Relaxed structures: Bi2Se3 on CdPSe3

In the stack, the two sheets are strained by up to about 3% to share a cell.

The stack (Bi18Cd8P8Se51), relaxed in r2SCAN+rVV10:
85
Lattice="12.7248 0 0 -6.3624 11.02 0 0 0 27.9956" pbc="T T F"
Se -1.009 1.865 6.959
Se 5.353 1.86 6.958
Se 2.07 3.713 6.962
Se 8.437 3.702 6.962
Se -1.068 5.453 6.971
Se 5.301 5.453 6.961
Se -4.186 7.372 6.966
Se 2.178 7.367 6.967
Se -1.109 9.219 6.97
Se 5.255 9.216 6.957
Se -4.247 10.962 6.957
Se 2.112 10.956 6.963
P -0.001 3.672 7.639
P 6.363 3.67 7.628
P -3.184 9.187 7.638
P 3.185 9.183 7.634
Cd 3.185 1.836 8.716
Cd 9.54 1.841 8.719
Cd 0.001 7.344 8.725
Cd 6.361 7.346 8.72
Cd -3.176 5.508 8.827
Cd 3.178 5.518 8.825
Cd -0.003 11.018 8.827
Cd 6.363 11.016 8.818
P 0.001 3.667 9.925
P 6.361 3.671 9.908
P -3.187 9.191 9.924
P 3.189 9.185 9.917
Se 1.08 1.882 10.566
Se 7.406 1.885 10.591
Se -2.068 3.633 10.61
Se 4.285 3.667 10.571
Se 1.003 5.477 10.607
Se 7.387 5.471 10.578
Se -2.12 7.416 10.595
Se 4.256 7.414 10.604
Se -5.265 9.143 10.589
Se 1.117 9.141 10.589
Se -2.173 10.999 10.602
Se 4.179 11.016 10.568
Se 0.298 2.631 14.077
Se 4.556 2.599 14.076
Se 8.803 2.625 14.063
Se -1.806 6.274 14.066
Se 2.438 6.296 14.06
Se 6.659 6.305 14.075
Se 4.557 9.948 14.075
Se -3.923 9.972 14.066
Se 0.296 9.979 14.07
Bi 0.312 0.167 15.584
Bi 4.551 0.169 15.586
Bi 8.793 0.172 15.581
Bi -1.811 3.845 15.583
Bi 2.429 3.847 15.582
Bi 6.674 3.84 15.582
Bi -3.932 7.52 15.579
Bi 0.311 7.514 15.574
Bi 4.55 7.517 15.584
Se 2.42 1.398 17.495
Se 6.681 1.399 17.49
Se 10.913 1.385 17.491
Se 0.318 5.073 17.488
Se 4.554 5.061 17.496
Se 8.785 5.072 17.493
Se -1.811 8.73 17.492
Se 2.422 8.745 17.491
Se 6.68 8.745 17.488
Bi 0.31 2.618 19.403
Bi 4.55 2.621 19.402
Bi 8.795 2.621 19.402
Bi -1.812 6.294 19.402
Bi 2.43 6.292 19.403
Bi 6.674 6.29 19.402
Bi -3.929 9.965 19.402
Bi 0.31 9.962 19.401
Bi 4.549 9.967 19.402
Se 0.31 0.171 20.909
Se 4.552 0.169 20.91
Se 8.793 0.17 20.908
Se -1.811 3.844 20.91
Se 2.431 3.843 20.91
Se 6.673 3.843 20.91
Se -3.93 7.516 20.91
Se 0.309 7.516 20.911
Se 4.551 7.516 20.91
